Relaxed structures from a DFT study of the etch step (*O)2(*S)SiF + CH3F(g) → (*O)2SiF2 + *S(CH3) (CH3F breaking the Si-S back bond; S in place of one of the site's O neighbours) on α-cristobalite SiO2(101) with 4.9 single silanols per nm²

They can include metastable forms, forms that only their symmetry keeps from distorting, and reference structures, such as a clean host or a free molecule. Many lattices were held, and may come from another functional. Learned potentials proposed many of the starting structures, and made any amorphous part.

A slab (1 F, 15 H, 62 O, 1 S and 32 Si atoms), relaxed in r2SCAN+rVV10 with the first 40 atoms held:
111
Lattice="12.8567 0 0 -2.0524 12.6918 0 0 0 20" pbc="T T F"
H 7.08 2.814 6
H 3.353 5.987 6
H -0.375 9.16 6
H 8.755 12.333 6
H 1.73 0.184 6.474
H 10.859 3.357 6.474
H 7.132 6.53 6.474
H 3.405 9.703 6.474
O 5.86 1.102 7.332
O 2.133 4.275 7.332
O 11.262 7.448 7.332
O 7.535 10.621 7.332
Si 6.589 2.542 7.355
Si 2.862 5.715 7.355
Si -0.866 8.888 7.355
Si 8.264 12.061 7.355
Si 2.254 0.295 7.843
O 9.267 0.518 7.774
Si 11.383 3.467 7.843
O 5.539 3.691 7.774
Si 7.656 6.64 7.843
O 1.812 6.864 7.774
Si 3.929 9.813 7.843
O 10.941 10.037 7.774
O 0 2.816 7.898
O 9.129 5.989 7.898
O 5.402 9.162 7.898
O 1.675 12.335 7.898
Si 5.232 0.017 8.345
O 2.383 1.84 8.29
Si 1.505 3.19 8.345
O 11.512 5.013 8.29
Si 10.634 6.363 8.345
O 7.785 8.186 8.29
Si 6.907 9.536 8.345
O 4.058 11.358 8.29
O 7.806 2.577 8.414
O 4.078 5.75 8.414
O 0.351 8.923 8.414
O 9.481 12.096 8.414
Si 9.1 1.714 8.859
O 10.408 2.666 8.868
Si 5.378 4.891 8.854
O 6.679 5.849 8.864
Si 1.65 8.064 8.853
O 2.953 9.021 8.867
Si 10.779 11.238 8.852
O -0.774 12.192 8.865
O 5.236 0.639 9.832
O 1.573 3.891 9.795
O 10.685 7.039 9.806
O 6.901 10.168 9.833
O 5.206 4.292 10.346
O 1.451 7.483 10.347
O 8.889 1.144 10.374
O 10.565 10.674 10.35
O 0.275 2.16 11.196
O 9.157 5.443 11.188
Si 10.002 6.82 11.244
O 1.675 11.666 11.223
Si 4.525 0.383 11.253
Si 0.95 3.628 11.251
O 5.492 8.496 11.295
Si 6.26 9.919 11.291
O 3.539 1.614 11.59
O -0.132 4.774 11.6
O 9.024 8.053 11.581
O 5.227 11.126 11.631
Si 9.533 1.449 11.834
O 11.011 0.818 11.93
Si 5.721 4.491 11.872
Si 1.947 7.674 11.879
Si 11.074 10.866 11.876
O 9.678 3.041 12.082
O 7.208 3.895 12.085
O 3.413 7.043 12.091
O -0.341 10.171 12.073
O 5.806 6.056 12.248
O -1.571 12.426 12.248
Si 12.543 1.137 12.306
Si 8.74 4.343 12.305
O 2.068 9.243 12.26
Si 1.189 10.594 12.35
O 5.668 0.366 12.401
O 2.116 3.698 12.371
O 11.16 6.775 12.373
Si 4.952 7.421 12.396
O 7.425 9.972 12.406
Si 3.379 2.754 12.737
Si -0.381 5.906 12.736
O 4.707 3.668 12.832
O 0.893 6.898 12.834
Si 8.758 9.132 12.762
Si 4.886 12.159 12.82
O 10.007 10.157 12.861
S 8.505 0.654 13.517
O -0.173 1.828 13.776
O 8.973 4.971 13.789
O 1.364 11.286 13.816
O 5.08 8.031 13.887
O 2.979 2.046 14.15
H 9.884 4.94 14.119
O -0.754 5.186 14.15
F 4.417 11.33 14.098
H 0.712 1.779 14.168
H 5.964 8.195 14.238
O 8.437 8.38 14.165
H 3.373 1.187 14.34
H -0.375 4.314 14.313
H 8.798 7.497 14.304
H 2.147 11.023 14.311

A slab (1 F, 15 H, 62 O, 1 S and 32 Si atoms), relaxed in r2SCAN+rVV10 with the first 40 atoms held:
111
Lattice="12.8567 0 0 -2.0524 12.6918 0 0 0 25" pbc="T T F"
H 7.08 2.814 6
H 3.353 5.987 6
H -0.375 9.16 6
H 8.755 12.333 6
H 1.73 0.184 6.474
H 10.859 3.357 6.474
H 7.132 6.53 6.474
H 3.405 9.703 6.474
O 5.86 1.102 7.332
O 2.133 4.275 7.332
O 11.262 7.448 7.332
O 7.535 10.621 7.332
Si 6.589 2.542 7.355
Si 2.862 5.715 7.355
Si -0.866 8.888 7.355
Si 8.264 12.061 7.355
Si 2.254 0.295 7.843
O 9.267 0.518 7.774
Si 11.383 3.467 7.843
O 5.539 3.691 7.774
Si 7.656 6.64 7.843
O 1.812 6.864 7.774
Si 3.929 9.813 7.843
O 10.941 10.037 7.774
O 0 2.816 7.898
O 9.129 5.989 7.898
O 5.402 9.162 7.898
O 1.675 12.335 7.898
Si 5.232 0.017 8.345
O 2.383 1.84 8.29
Si 1.505 3.19 8.345
O 11.512 5.013 8.29
Si 10.634 6.363 8.345
O 7.785 8.186 8.29
Si 6.907 9.536 8.345
O 4.058 11.358 8.29
O 7.806 2.577 8.414
O 4.078 5.75 8.414
O 0.351 8.923 8.414
O 9.481 12.096 8.414
Si 9.1 1.714 8.859
O 10.408 2.665 8.868
Si 5.378 4.891 8.854
O 6.679 5.85 8.864
Si 1.65 8.064 8.853
O 2.954 9.022 8.867
Si 10.779 11.238 8.852
O -0.773 12.192 8.866
O 5.239 0.641 9.832
O 1.574 3.892 9.795
O 10.685 7.039 9.806
O 6.902 10.169 9.832
O 5.205 4.291 10.345
O 1.452 7.486 10.348
O 8.889 1.144 10.375
O 10.563 10.675 10.35
O 0.273 2.161 11.195
O 9.157 5.444 11.191
Si 10.003 6.821 11.245
O 1.677 11.666 11.216
Si 4.527 0.383 11.251
Si 0.949 3.628 11.25
O 5.496 8.495 11.296
Si 6.261 9.92 11.291
O 3.538 1.613 11.586
O -0.13 4.776 11.599
O 9.026 8.055 11.583
O 5.228 11.126 11.63
Si 9.531 1.45 11.835
O 11.01 0.818 11.932
Si 5.719 4.489 11.871
Si 1.948 7.677 11.88
Si 11.074 10.868 11.875
O 9.677 3.041 12.083
O 7.207 3.895 12.086
O 3.415 7.047 12.092
O -0.34 10.173 12.068
O 5.803 6.053 12.248
O -1.571 12.428 12.246
Si 12.541 1.138 12.306
Si 8.739 4.343 12.307
O 2.068 9.247 12.262
Si 1.189 10.598 12.345
O 5.669 0.364 12.401
O 2.116 3.697 12.37
O 11.162 6.776 12.372
Si 4.955 7.422 12.397
O 7.427 9.976 12.404
Si 3.377 2.75 12.735
Si -0.38 5.908 12.736
O 4.705 3.665 12.831
O 0.894 6.9 12.834
Si 8.759 9.134 12.763
Si 4.886 12.158 12.82
O 10.009 10.158 12.861
S 8.505 0.653 13.518
O -0.171 1.829 13.775
O 8.971 4.971 13.791
O 1.362 11.298 13.808
O 5.085 8.031 13.888
O 2.974 2.039 14.145
H 9.882 4.941 14.121
O -0.754 5.186 14.149
F 4.419 11.327 14.097
H 0.716 1.783 14.163
H 5.969 8.197 14.236
O 8.433 8.385 14.167
H 3.358 1.174 14.328
H -0.373 4.316 14.315
H 8.796 7.504 14.309
H 2.14 11.03 14.309

A slab (1 C, 2 F, 18 H, 62 O, 1 S and 32 Si atoms), relaxed in r2SCAN+rVV10 with the first 40 atoms held:
116
Lattice="12.8567 0 0 -2.0524 12.6918 0 0 0 25" pbc="T T F"
H 7.08 2.814 6
H 3.353 5.987 6
H -0.375 9.16 6
H 8.755 12.333 6
H 1.73 0.184 6.474
H 10.859 3.357 6.474
H 7.132 6.53 6.474
H 3.405 9.703 6.474
O 5.86 1.102 7.332
O 2.133 4.275 7.332
O 11.262 7.448 7.332
O 7.535 10.621 7.332
Si 6.589 2.542 7.355
Si 2.862 5.715 7.355
Si -0.866 8.888 7.355
Si 8.264 12.061 7.355
Si 2.254 0.295 7.843
O 9.267 0.518 7.774
Si 11.383 3.467 7.843
O 5.539 3.691 7.774
Si 7.656 6.64 7.843
O 1.812 6.864 7.774
Si 3.929 9.813 7.843
O 10.941 10.037 7.774
O 0 2.816 7.898
O 9.129 5.989 7.898
O 5.402 9.162 7.898
O 1.675 12.335 7.898
Si 5.232 0.017 8.345
O 2.383 1.84 8.29
Si 1.505 3.19 8.345
O 11.512 5.013 8.29
Si 10.634 6.363 8.345
O 7.785 8.186 8.29
Si 6.907 9.536 8.345
O 4.058 11.358 8.29
O 7.806 2.577 8.414
O 4.078 5.75 8.414
O 0.351 8.923 8.414
O 9.481 12.096 8.414
Si 9.098 1.716 8.854
O 10.405 2.669 8.868
Si 5.378 4.892 8.851
O 6.678 5.851 8.864
Si 1.649 8.064 8.856
O 2.953 9.02 8.866
Si 10.779 11.24 8.852
O -0.774 12.194 8.865
O 1.566 3.791 9.843
O 10.704 7.027 9.818
O 5.266 0.601 9.852
O 6.931 10.127 9.852
O 5.197 4.305 10.344
O 8.863 1.144 10.358
O 1.445 7.486 10.35
O 10.563 10.689 10.354
O 9.246 5.403 11.214
O 0.205 2.107 11.304
Si 1.464 3.126 11.311
Si 10.552 6.361 11.274
O 5.543 8.425 11.315
Si 6.801 9.438 11.303
O 1.789 11.592 11.276
Si 3.053 12.605 11.302
O 11.858 5.488 11.636
O 2.808 2.321 11.68
O 8.148 8.624 11.66
O 4.382 11.738 11.653
Si 9.509 1.402 11.822
O 10.942 0.668 11.882
Si 5.765 4.456 11.853
Si 1.971 7.622 11.878
Si 11.101 10.844 11.873
O 7.262 3.852 11.968
O 3.445 6.977 12.011
O -0.297 10.171 11.998
O 9.731 2.979 12.118
Si 8.783 4.279 12.284
O 5.865 6.005 12.295
O 2.086 9.168 12.33
O 4.949 1.054 12.42
Si 12.439 1.062 12.373
O 1.243 4.298 12.393
Si 4.966 7.347 12.392
O 10.372 7.495 12.409
Si 1.226 10.535 12.374
O 6.613 10.604 12.42
O -1.629 12.375 12.36
Si 3.955 2.268 12.83
O 4.781 3.656 12.845
Si 0.152 5.424 12.776
O 0.929 6.845 12.844
Si 9.299 8.644 12.796
O 10.055 10.072 12.841
Si 5.456 11.645 12.846
S 8.279 0.804 13.445
O 9.059 4.825 13.797
O 1.325 11.216 13.849
O 12.475 1.654 13.878
O 5.011 7.953 13.892
H -0.398 2.608 14.029
H 8.64 5.65 14.069
F 4.722 11.094 14.143
O -0.509 4.958 14.185
O 8.609 8.304 14.225
O 3.345 2.05 14.307
H 11.404 5.118 14.311
H 5.872 8.104 14.295
H 8.479 11.432 14.334
H 2.996 1.175 14.505
H 1.989 10.869 14.451
H 8.816 8.911 14.958
C 8.505 11.519 15.42
H 9.113 12.371 15.722
H 7.499 11.583 15.834
F 9.109 10.35 15.94

A slab (1 C, 2 F, 18 H, 62 O, 1 S and 32 Si atoms), relaxed in r2SCAN+rVV10 with the first 40 atoms held:
116
Lattice="12.8567 0 0 -2.0524 12.6918 0 0 0 25" pbc="T T F"
H 7.08 2.814 6
H 3.353 5.987 6
H -0.375 9.16 6
H 8.755 12.333 6
H 1.73 0.184 6.474
H 10.859 3.357 6.474
H 7.132 6.53 6.474
H 3.405 9.703 6.474
O 5.86 1.102 7.332
O 2.133 4.275 7.332
O 11.262 7.448 7.332
O 7.535 10.621 7.332
Si 6.589 2.542 7.355
Si 2.862 5.715 7.355
Si -0.866 8.888 7.355
Si 8.264 12.061 7.355
Si 2.254 0.295 7.843
O 9.267 0.518 7.774
Si 11.383 3.467 7.843
O 5.539 3.691 7.774
Si 7.656 6.64 7.843
O 1.812 6.864 7.774
Si 3.929 9.813 7.843
O 10.941 10.037 7.774
O 0 2.816 7.898
O 9.129 5.989 7.898
O 5.402 9.162 7.898
O 1.675 12.335 7.898
Si 5.232 0.017 8.345
O 2.383 1.84 8.29
Si 1.505 3.19 8.345
O 11.512 5.013 8.29
Si 10.634 6.363 8.345
O 7.785 8.186 8.29
Si 6.907 9.536 8.345
O 4.058 11.358 8.29
O 7.806 2.577 8.414
O 4.078 5.75 8.414
O 0.351 8.923 8.414
O 9.481 12.096 8.414
Si 9.1 1.726 8.843
O 10.413 2.663 8.876
Si 5.377 4.893 8.859
O 6.681 5.846 8.861
Si 1.646 8.063 8.855
O 2.949 9.023 8.865
Si 10.777 11.234 8.865
O -0.775 12.191 8.864
O 1.571 3.782 9.846
O 10.741 7.023 9.806
O 6.961 10.117 9.85
O 5.261 0.604 9.851
O 1.415 7.491 10.343
O 8.861 1.22 10.388
O 5.204 4.314 10.355
O 10.548 10.708 10.375
O 9.3 5.42 11.225
O 0.251 2.075 11.313
Si 1.501 3.112 11.311
Si 10.625 6.362 11.267
O 5.589 8.438 11.336
Si 6.876 9.402 11.299
O 1.768 11.634 11.316
Si 3.037 12.628 11.307
O 11.918 5.455 11.609
O 4.382 11.76 11.636
O 2.851 2.307 11.666
O 8.23 8.628 11.652
Si 9.557 1.516 11.804
O 10.943 0.746 11.942
Si 5.759 4.506 11.871
O 3.462 6.992 11.911
Si 1.987 7.626 11.856
Si 11.064 10.81 11.912
O 7.264 3.899 11.982
O -0.312 10.175 11.999
O 9.676 3.041 12.27
O 5.845 6.041 12.319
O 2.072 9.178 12.309
O 5.017 1.089 12.422
Si 12.478 1.073 12.413
O 1.278 4.266 12.409
Si 8.754 4.4 12.355
Si 4.948 7.395 12.431
O 10.519 7.525 12.362
Si 1.209 10.537 12.382
O 6.662 10.632 12.365
O -1.677 12.348 12.415
Si 3.985 2.281 12.832
Si 0.197 5.414 12.767
O 0.969 6.833 12.838
Si 9.348 8.55 12.849
Si 5.413 11.495 12.816
O 4.786 3.677 12.858
O 10.044 10.031 12.89
S 8.281 0.729 13.462
O 8.966 5.021 13.829
O 1.363 11.239 13.843
O 12.502 1.704 13.899
O 4.87 8.015 13.886
H -0.309 2.662 14.032
H 8.745 5.959 14.013
F 4.699 11.04 14.134
H 8.072 11.984 14.128
O -0.455 4.933 14.176
O 8.745 7.977 14.199
O 3.365 2.02 14.295
H 5.665 8.466 14.348
H 11.538 5.28 14.429
H 3.093 1.118 14.498
C 9.56 0.089 14.61
H 7.846 8.506 14.585
H 1.619 10.678 14.581
H 10.203 0.927 14.877
F 6.82 9.155 14.876
H 6.97 12.402 15.478

A slab (1 C, 2 F, 18 H, 62 O, 1 S and 32 Si atoms), relaxed in r2SCAN+rVV10 with the first 40 atoms held:
116
Lattice="12.8567 0 0 -2.0524 12.6918 0 0 0 25" pbc="T T F"
H 7.08 2.814 6
H 3.353 5.987 6
H -0.375 9.16 6
H 8.755 12.333 6
H 1.73 0.184 6.474
H 10.859 3.357 6.474
H 7.132 6.53 6.474
H 3.405 9.703 6.474
O 5.86 1.102 7.332
O 2.133 4.275 7.332
O 11.262 7.448 7.332
O 7.535 10.621 7.332
Si 6.589 2.542 7.355
Si 2.862 5.715 7.355
Si -0.866 8.888 7.355
Si 8.264 12.061 7.355
Si 2.254 0.295 7.843
O 9.267 0.518 7.774
Si 11.383 3.467 7.843
O 5.539 3.691 7.774
Si 7.656 6.64 7.843
O 1.812 6.864 7.774
Si 3.929 9.813 7.843
O 10.941 10.037 7.774
O 0 2.816 7.898
O 9.129 5.989 7.898
O 5.402 9.162 7.898
O 1.675 12.335 7.898
Si 5.232 0.017 8.345
O 2.383 1.84 8.29
Si 1.505 3.19 8.345
O 11.512 5.013 8.29
Si 10.634 6.363 8.345
O 7.785 8.186 8.29
Si 6.907 9.536 8.345
O 4.058 11.358 8.29
O 7.806 2.577 8.414
O 4.078 5.75 8.414
O 0.351 8.923 8.414
O 9.481 12.096 8.414
Si 9.1 1.726 8.843
O 10.413 2.664 8.876
Si 5.377 4.894 8.859
O 6.681 5.847 8.862
Si 1.645 8.063 8.855
O 2.949 9.023 8.865
Si 10.778 11.234 8.865
O -0.775 12.191 8.865
O 1.572 3.781 9.846
O 10.74 7.023 9.806
O 6.959 10.118 9.85
O 5.261 0.603 9.852
O 1.411 7.49 10.342
O 8.86 1.219 10.388
O 5.205 4.315 10.356
O 10.549 10.709 10.376
O 9.299 5.419 11.224
O 0.248 2.075 11.315
Si 1.499 3.111 11.312
Si 10.623 6.362 11.267
O 5.589 8.436 11.335
Si 6.874 9.402 11.299
O 1.765 11.63 11.312
Si 3.034 12.624 11.305
O 11.917 5.455 11.607
O 4.377 11.755 11.636
O 2.847 2.305 11.668
O 8.229 8.63 11.651
Si 9.555 1.514 11.805
O 10.941 0.744 11.947
Si 5.757 4.506 11.873
O 3.46 6.99 11.905
Si 1.985 7.622 11.854
Si 11.062 10.811 11.914
O 7.263 3.903 11.987
O -0.314 10.176 12.004
O 9.674 3.039 12.27
O 5.841 6.041 12.324
O 2.071 9.174 12.307
O 5.014 1.084 12.421
Si 12.476 1.073 12.416
O 1.278 4.266 12.409
Si 8.755 4.399 12.356
Si 4.943 7.395 12.43
O 10.517 7.526 12.362
Si 1.209 10.534 12.381
O 6.659 10.631 12.365
O -1.678 12.349 12.419
Si 3.983 2.278 12.832
Si 0.195 5.412 12.767
O 0.968 6.83 12.839
Si 9.346 8.551 12.849
Si 5.409 11.493 12.816
O 4.785 3.673 12.857
O 10.042 10.032 12.891
S 8.272 0.73 13.459
O 8.976 5.02 13.829
O 1.369 11.23 13.844
O 12.5 1.707 13.901
O 4.861 8.022 13.882
H -0.312 2.666 14.032
H 8.752 5.957 14.015
F 4.696 11.04 14.135
H 8.069 11.998 14.136
O -0.461 4.93 14.173
O 8.743 7.976 14.198
O 3.366 2.016 14.297
H 5.659 8.47 14.346
H 11.519 5.255 14.41
H 3.089 1.116 14.497
C 9.546 0.096 14.616
H 7.845 8.499 14.584
H 1.672 10.673 14.567
H 10.179 0.939 14.892
F 6.811 9.149 14.876
H 6.95 12.401 15.476

A slab (1 C, 2 F, 18 H, 62 O, 1 S and 32 Si atoms), relaxed in r2SCAN+rVV10 with the first 40 atoms held:
116
Lattice="12.8567 0 0 -2.0524 12.6918 0 0 0 25" pbc="T T F"
H 7.08 2.814 6
H 3.353 5.987 6
H -0.375 9.16 6
H 8.755 12.333 6
H 1.73 0.184 6.474
H 10.859 3.357 6.474
H 7.132 6.53 6.474
H 3.405 9.703 6.474
O 5.86 1.102 7.332
O 2.133 4.275 7.332
O 11.262 7.448 7.332
O 7.535 10.621 7.332
Si 6.589 2.542 7.355
Si 2.862 5.715 7.355
Si -0.866 8.888 7.355
Si 8.264 12.061 7.355
Si 2.254 0.295 7.843
O 9.267 0.518 7.774
Si 11.383 3.467 7.843
O 5.539 3.691 7.774
Si 7.656 6.64 7.843
O 1.812 6.864 7.774
Si 3.929 9.813 7.843
O 10.941 10.037 7.774
O 0 2.816 7.898
O 9.129 5.989 7.898
O 5.402 9.162 7.898
O 1.675 12.335 7.898
Si 5.232 0.017 8.345
O 2.383 1.84 8.29
Si 1.505 3.19 8.345
O 11.512 5.013 8.29
Si 10.634 6.363 8.345
O 7.785 8.186 8.29
Si 6.907 9.536 8.345
O 4.058 11.358 8.29
O 7.806 2.577 8.414
O 4.078 5.75 8.414
O 0.351 8.923 8.414
O 9.481 12.096 8.414
Si 9.101 1.722 8.84
Si 5.378 4.891 8.847
O 10.407 2.672 8.867
O 6.678 5.85 8.864
Si 1.65 8.059 8.858
O 2.95 9.021 8.866
Si 10.776 11.238 8.857
O -0.773 12.189 8.867
O 1.557 3.805 9.837
O 10.715 7.038 9.81
O 5.274 0.582 9.866
O 6.918 10.138 9.852
O 8.879 1.161 10.349
O 5.197 4.267 10.323
O 1.475 7.433 10.339
O 10.528 10.706 10.362
O 0.197 2.056 11.226
O 9.211 5.472 11.218
Si 1.437 3.1 11.282
Si 10.554 6.382 11.268
O 5.555 8.41 11.291
Si 6.803 9.443 11.305
O 1.899 11.531 11.323
Si 3.093 12.627 11.346
O 11.831 5.463 11.621
O 8.171 8.648 11.624
O 2.787 2.316 11.657
Si 9.536 1.472 11.783
Si 5.777 4.427 11.825
O 4.501 11.964 11.777
O 7.279 3.824 11.937
Si 1.97 7.568 11.879
O -0.31 10.207 11.945
Si 11.072 10.84 11.883
O 10.932 0.706 11.968
O 9.778 3.049 12.057
O 3.471 6.989 12.065
O 5.895 5.976 12.233
Si 8.781 4.313 12.261
O 1.98 9.1 12.334
Si 12.462 1.073 12.371
O 1.179 4.222 12.403
Si 5.022 7.322 12.38
O 10.427 7.524 12.397
Si 1.211 10.506 12.38
O -1.655 12.367 12.389
O 4.884 1.068 12.456
O 6.598 10.547 12.483
Si 3.91 2.298 12.829
O 4.783 3.658 12.83
Si 0.116 5.377 12.768
O 0.939 6.763 12.835
Si 9.299 8.621 12.784
O 10.045 10.055 12.864
Si 5.268 11.289 13.049
S 8.2 0.889 13.336
F 4.169 10.089 13.271
O -0.252 1.731 13.843
O 9.049 4.83 13.787
O 5.349 7.804 13.902
O 1.225 11.147 13.873
H -0.305 2.69 13.966
H 8.692 5.692 14.044
O -0.559 4.917 14.173
O 8.639 8.128 14.184
H 4.874 8.604 14.163
O 3.272 2.16 14.303
H 11.355 5.09 14.294
H 7.69 8.26 14.307
H 1.992 10.958 14.42
H 2.66 1.435 14.463
H 10.099 0.056 14.593
C 9.389 0.874 14.712
H 9.911 1.83 14.75
F 5.369 11.463 14.653
H 8.801 0.736 15.617

A slab (1 C, 2 F, 18 H, 62 O, 1 S and 32 Si atoms), relaxed in r2SCAN+rVV10 with the first 40 atoms held:
116
Lattice="12.8567 0 0 -2.0524 12.6918 0 0 0 25" pbc="T T F"
H 7.08 2.814 6
H 3.353 5.987 6
H -0.375 9.16 6
H 8.755 12.333 6
H 1.73 0.184 6.474
H 10.859 3.357 6.474
H 7.132 6.53 6.474
H 3.405 9.703 6.474
O 5.86 1.102 7.332
O 2.133 4.275 7.332
O 11.262 7.448 7.332
O 7.535 10.621 7.332
Si 6.589 2.542 7.355
Si 2.862 5.715 7.355
Si -0.866 8.888 7.355
Si 8.264 12.061 7.355
Si 2.254 0.295 7.843
O 9.267 0.518 7.774
Si 11.383 3.467 7.843
O 5.539 3.691 7.774
Si 7.656 6.64 7.843
O 1.812 6.864 7.774
Si 3.929 9.813 7.843
O 10.941 10.037 7.774
O 0 2.816 7.898
O 9.129 5.989 7.898
O 5.402 9.162 7.898
O 1.675 12.335 7.898
Si 5.232 0.017 8.345
O 2.383 1.84 8.29
Si 1.505 3.19 8.345
O 11.512 5.013 8.29
Si 10.634 6.363 8.345
O 7.785 8.186 8.29
Si 6.907 9.536 8.345
O 4.058 11.358 8.29
O 7.806 2.577 8.414
O 4.078 5.75 8.414
O 0.351 8.923 8.414
O 9.481 12.096 8.414
Si 5.379 4.892 8.849
Si 9.1 1.713 8.859
O 10.407 2.666 8.868
O 6.679 5.851 8.863
Si 1.651 8.063 8.852
O 2.953 9.022 8.866
Si 10.78 11.238 8.852
O -0.774 12.193 8.865
O 5.214 0.649 9.831
O 1.573 3.898 9.791
O 10.682 7.036 9.809
O 6.906 10.176 9.829
O 5.218 4.285 10.339
O 1.461 7.468 10.342
O 10.57 10.667 10.347
O 8.896 1.135 10.373
O 0.271 2.172 11.193
Si 0.946 3.64 11.246
O 9.158 5.456 11.216
Si 4.528 0.415 11.27
Si 10.008 6.832 11.253
O 5.488 8.525 11.3
Si 6.263 9.943 11.288
O 1.693 11.691 11.269
O 3.549 1.649 11.623
O -0.136 4.789 11.589
O 9.033 8.068 11.591
O 5.24 11.157 11.623
Si 9.549 1.443 11.828
O 11.027 0.814 11.928
Si 5.736 4.509 11.858
Si 1.964 7.675 11.869
Si 11.094 10.867 11.867
O 9.687 3.037 12.059
O 7.213 3.895 12.102
O 3.429 7.04 12.09
O -0.325 10.166 12.062
O 5.839 6.078 12.207
O 2.09 9.247 12.221
O -1.548 12.43 12.222
Si 12.56 1.134 12.3
Si 8.752 4.334 12.311
O 5.702 0.414 12.387
O 2.107 3.717 12.367
O 11.167 6.788 12.38
Si 4.967 7.43 12.387
O 7.432 9.993 12.4
Si 1.202 10.59 12.368
Si -0.37 5.919 12.731
Si 3.383 2.802 12.759
O 4.714 3.72 12.834
O 0.907 6.905 12.829
Si 8.767 9.158 12.761
Si 4.892 12.183 12.817
O 10.022 10.173 12.86
S 8.536 0.646 13.523
O -0.145 1.812 13.775
O 8.986 4.913 13.815
O 5.108 8.008 13.891
O 1.331 11.206 13.86
H 9.907 4.914 14.121
O -0.743 5.193 14.144
F 4.407 11.337 14.077
H 0.729 1.724 14.184
O 3.004 2.174 14.204
H 5.995 8.198 14.22
O 8.429 8.423 14.17
H -0.331 4.339 14.321
H 2.189 11.143 14.292
H 8.872 7.592 14.37
H 3.705 1.687 14.666
H 6.707 2.82 14.692
F 5.41 1.38 15.3
C 6.106 2.58 15.567
H 5.368 3.36 15.76
H 6.735 2.405 16.439

A slab (1 C, 2 F, 18 H, 62 O, 1 S and 32 Si atoms), relaxed in r2SCAN+rVV10 with the first 40 atoms held:
116
Lattice="12.8567 0 0 -2.0524 12.6918 0 0 0 25" pbc="T T F"
H 7.08 2.814 6
H 3.353 5.987 6
H -0.375 9.16 6
H 8.755 12.333 6
H 1.73 0.184 6.474
H 10.859 3.357 6.474
H 7.132 6.53 6.474
H 3.405 9.703 6.474
O 5.86 1.102 7.332
O 2.133 4.275 7.332
O 11.262 7.448 7.332
O 7.535 10.621 7.332
Si 6.589 2.542 7.355
Si 2.862 5.715 7.355
Si -0.866 8.888 7.355
Si 8.264 12.061 7.355
Si 2.254 0.295 7.843
O 9.267 0.518 7.774
Si 11.383 3.467 7.843
O 5.539 3.691 7.774
Si 7.656 6.64 7.843
O 1.812 6.864 7.774
Si 3.929 9.813 7.843
O 10.941 10.037 7.774
O 0 2.816 7.898
O 9.129 5.989 7.898
O 5.402 9.162 7.898
O 1.675 12.335 7.898
Si 5.232 0.017 8.345
O 2.383 1.84 8.29
Si 1.505 3.19 8.345
O 11.512 5.013 8.29
Si 10.634 6.363 8.345
O 7.785 8.186 8.29
Si 6.907 9.536 8.345
O 4.058 11.358 8.29
O 7.806 2.577 8.414
O 4.078 5.75 8.414
O 0.351 8.923 8.414
O 9.481 12.096 8.414
Si 9.098 1.716 8.858
O 10.406 2.668 8.868
Si 5.378 4.893 8.855
O 6.679 5.851 8.864
Si 1.648 8.065 8.854
O 2.954 9.019 8.867
Si 10.779 11.239 8.853
O -0.774 12.193 8.866
O 1.565 3.785 9.845
O 10.713 7.027 9.814
O 5.259 0.604 9.851
O 6.949 10.115 9.854
O 8.866 1.16 10.371
O 5.195 4.323 10.354
O 1.425 7.5 10.35
O 10.556 10.689 10.355
O 9.262 5.396 11.21
O 0.195 2.091 11.293
Si 1.458 3.106 11.307
Si 10.575 6.344 11.263
O 5.551 8.435 11.324
Si 6.828 9.427 11.308
O 1.811 11.558 11.269
Si 3.056 12.593 11.295
O 11.882 5.464 11.606
O 4.4 11.74 11.627
O 2.798 2.289 11.67
O 8.167 8.615 11.686
Si 9.488 1.415 11.848
O 10.922 0.684 11.925
Si 5.749 4.467 11.871
Si 1.966 7.616 11.873
Si 11.088 10.832 11.877
O 7.254 3.883 11.981
O 3.447 6.984 11.965
O -0.303 10.171 11.99
O 9.7 2.986 12.171
Si 8.773 4.308 12.307
O 4.933 1.023 12.43
Si 12.435 1.06 12.381
O 1.247 4.27 12.4
O 5.823 6.005 12.354
Si 4.956 7.365 12.4
O 10.426 7.481 12.395
O 2.08 9.157 12.357
Si 1.217 10.525 12.375
O 6.642 10.617 12.399
O -1.65 12.364 12.368
Si 3.941 2.245 12.824
O 4.773 3.628 12.84
Si 0.158 5.403 12.766
O 0.939 6.821 12.84
Si 9.336 8.599 12.811
O 10.057 10.049 12.848
Si 5.472 11.634 12.82
S 8.242 0.792 13.462
O 9.048 4.889 13.803
O 1.27 11.212 13.849
O 12.524 1.659 13.881
O 5.089 7.948 13.904
H -0.408 2.611 14.035
H 8.674 5.747 14.052
H 4.823 8.855 14.088
F 4.697 10.984 14.065
O -0.522 4.941 14.166
O 3.324 2.046 14.301
H 11.399 5.14 14.303
O 8.777 8.139 14.256
H 2.057 11.071 14.382
H 8.686 11.883 14.445
H 2.824 1.24 14.463
H 8.187 8.752 14.721
F 7.563 10.414 15.285
C 8.572 11.395 15.411
H 9.494 10.894 15.706
H 8.245 12.106 16.169
